Relaxed structures: Hf(0001) on K-ended KMgF3(001) (cubic perovskite structure)

The metal film is strained to fit the substrate, and the learned potential PET-MAD placed it. DFT then relaxed the substrate's upper half and the film's two nearest planes, with the rest of the film rigid.

The interface (45 F, 36 Hf, 15 K and 15 Mg atoms), relaxed in r2SCAN+rVV10:
111
Lattice="3.9621 3.9621 0 -11.8864 7.9243 0 0 0 31.8223" pbc="T T F"
F 0 1.981 5.5
F -5.943 3.962 5.5
F -1.981 3.962 5.5
F 1.981 3.962 5.5
F -7.924 5.943 5.5
F -3.962 5.943 5.5
F 0 5.943 5.5
F -9.905 7.924 5.5
F -5.943 7.924 5.5
F -7.924 9.905 5.5
Mg -1.981 1.981 5.614
Mg 1.981 1.981 5.614
Mg -5.943 5.943 5.614
Mg -1.981 5.943 5.614
Mg -5.943 9.905 5.614
K 0 0 7.5
F -1.981 1.981 7.549
F 1.981 1.981 7.549
K -3.962 3.962 7.5
K 0 3.962 7.5
F -5.943 5.943 7.549
F -1.981 5.943 7.549
K -7.924 7.924 7.5
K -3.962 7.924 7.5
F -5.943 9.905 7.549
Mg -1.981 1.981 9.528
F 0 1.981 9.528
Mg 1.981 1.981 9.528
F -5.943 3.962 9.528
F -1.981 3.962 9.528
F 1.981 3.962 9.528
F -7.924 5.943 9.528
Mg -5.943 5.943 9.528
F -3.962 5.943 9.528
Mg -1.981 5.943 9.528
F 0 5.943 9.528
F -9.905 7.924 9.528
F -5.943 7.924 9.528
F -7.924 9.905 9.528
Mg -5.943 9.905 9.528
K 0.004 0.009 11.502
F -1.962 1.974 11.528
K -3.956 3.967 11.481
K 0.017 3.957 11.504
F -1.974 5.949 11.49
F -5.949 5.96 11.527
K -7.914 7.927 11.502
K -3.966 7.94 11.504
F -9.867 9.881 11.543
F -5.966 9.943 11.543
Mg -1.969 5.953 13.444
Mg -1.979 2.001 13.508
F 0.055 1.992 13.527
F 1.998 3.932 13.528
F -1.964 4.006 13.478
Mg -5.921 5.944 13.507
F -0.022 5.948 13.48
F -7.952 5.958 13.526
F -3.916 5.958 13.479
F -1.974 7.9 13.48
F -5.93 7.977 13.525
Mg -9.866 9.893 13.542
Mg -5.953 9.943 13.543
F -9.89 7.938 13.603
F -7.909 9.918 13.603
F -2.009 2.04 15.394
K -3.945 3.978 15.41
F -5.883 5.914 15.393
K -0.116 0.156 15.454
K 0.006 3.982 15.486
K -7.766 7.805 15.452
K -3.939 7.926 15.487
F -9.682 9.74 15.923
F -6.102 10.121 15.919
F -1.956 5.961 15.952
Hf -1.965 5.949 18.132
Hf -9.515 9.6 18.126
Hf -6.238 10.284 18.122
Hf -2.83 2.91 18.793
Hf -5.002 5.084 18.796
Hf -0.603 0.619 18.855
Hf 0.189 3.691 18.894
Hf -7.29 7.307 18.853
Hf -4.222 8.102 18.894
Hf -10.569 8.203 21.034
Hf -7.632 9.23 21.03
Hf 2.014 3.262 21.145
Hf -3.167 4.743 21.092
Hf -0.213 5.586 21.107
Hf -8.611 5.963 21.144
Hf -2.327 7.698 21.108
Hf -1.099 2.394 21.208
Hf -5.517 6.813 21.209
Hf -0.661 0.646 23.726
Hf -2.862 2.847 23.726
Hf 0.22 3.728 23.726
Hf -5.063 5.049 23.726
Hf -1.981 5.929 23.726
Hf -7.264 7.25 23.726
Hf -4.183 8.13 23.726
Hf -9.465 9.451 23.726
Hf -6.384 10.332 23.726
Hf -1.101 2.407 26.239
Hf 1.981 3.288 26.239
Hf -3.302 4.608 26.239
Hf -0.221 5.489 26.239
Hf -8.585 5.929 26.239
Hf -5.503 6.809 26.239
Hf -2.422 7.69 26.239
Hf -10.786 8.13 26.239
Hf -7.705 9.011 26.239

The substrate's slab alone (45 F, 15 K and 15 Mg atoms), relaxed in r2SCAN+rVV10:
75
Lattice="3.9621 3.9621 0 -11.8864 7.9243 0 0 0 31.8223" pbc="T T F"
F 0 1.981 5.5
F -5.943 3.962 5.5
F -1.981 3.962 5.5
F 1.981 3.962 5.5
F -7.924 5.943 5.5
F -3.962 5.943 5.5
F 0 5.943 5.5
F -9.905 7.924 5.5
F -5.943 7.924 5.5
F -7.924 9.905 5.5
Mg -1.981 1.981 5.614
Mg 1.981 1.981 5.614
Mg -5.943 5.943 5.614
Mg -1.981 5.943 5.614
Mg -5.943 9.905 5.614
K 0 0 7.5
F -1.981 1.981 7.549
F 1.981 1.981 7.549
K -3.962 3.962 7.5
K 0 3.962 7.5
F -5.943 5.943 7.549
F -1.981 5.943 7.549
K -7.924 7.924 7.5
K -3.962 7.924 7.5
F -5.943 9.905 7.549
Mg -1.981 1.981 9.528
F 0 1.981 9.528
Mg 1.981 1.981 9.528
F -5.943 3.962 9.528
F -1.981 3.962 9.528
F 1.981 3.962 9.528
F -7.924 5.943 9.528
Mg -5.943 5.943 9.528
F -3.962 5.943 9.528
Mg -1.981 5.943 9.528
F 0 5.943 9.528
F -9.905 7.924 9.528
F -5.943 7.924 9.528
F -7.924 9.905 9.528
Mg -5.943 9.905 9.528
K 0 0 11.509
F -1.981 1.981 11.509
F 1.981 1.981 11.509
K -3.962 3.962 11.509
K 0 3.962 11.509
F -5.943 5.943 11.509
F -1.981 5.943 11.509
K -7.924 7.924 11.509
K -3.962 7.924 11.509
F -5.943 9.905 11.509
Mg -1.981 1.981 13.509
F 0 1.981 13.48
Mg 1.981 1.981 13.509
F -5.943 3.962 13.48
F -1.981 3.962 13.48
F 1.981 3.962 13.48
F -7.924 5.943 13.48
Mg -5.943 5.943 13.509
F -3.962 5.943 13.48
Mg -1.981 5.943 13.509
F 0 5.943 13.48
F -9.905 7.924 13.48
F -5.943 7.924 13.48
F -7.924 9.905 13.48
Mg -5.943 9.905 13.509
K 0 0 15.407
K -3.962 3.962 15.407
K 0.001 3.962 15.407
K -7.924 7.924 15.407
K -3.962 7.924 15.407
F -1.981 1.981 15.475
F 1.981 1.981 15.475
F -5.943 5.943 15.475
F -1.981 5.943 15.475
F -5.943 9.905 15.475

The strained film alone (36 Hf atoms), relaxed in r2SCAN+rVV10:
36
Lattice="3.9621 3.9621 0 -11.8864 7.9243 0 0 0 31.8223" pbc="T T F"
Hf -0.481 2.997 17.535
Hf 2.601 3.877 17.535
Hf -5.764 4.317 17.535
Hf -2.682 5.198 17.535
Hf 0.4 6.078 17.535
Hf -7.965 6.518 17.535
Hf -4.883 7.399 17.535
Hf -10.166 8.72 17.535
Hf -7.085 9.6 17.535
Hf -1.76 1.718 19.905
Hf 1.322 2.599 19.905
Hf -3.961 3.92 19.905
Hf -0.879 4.8 19.905
Hf -6.162 6.121 19.905
Hf -3.08 7.001 19.905
Hf -8.363 8.322 19.905
Hf -5.281 9.202 19.905
Hf -7.483 11.404 19.905
Hf -0.518 2.962 22.536
Hf 2.564 3.843 22.536
Hf -5.8 4.283 22.536
Hf -2.719 5.163 22.536
Hf 0.363 6.044 22.536
Hf -8.002 6.484 22.536
Hf -4.92 7.365 22.536
Hf -10.203 8.685 22.536
Hf -7.121 9.566 22.536
Hf -1.838 1.641 25.05
Hf 1.243 2.522 25.05
Hf -4.04 3.843 25.05
Hf -0.958 4.723 25.05
Hf -6.241 6.044 25.05
Hf -3.159 6.924 25.05
Hf -8.442 8.245 25.05
Hf -5.36 9.126 25.05
Hf -7.561 11.327 25.05
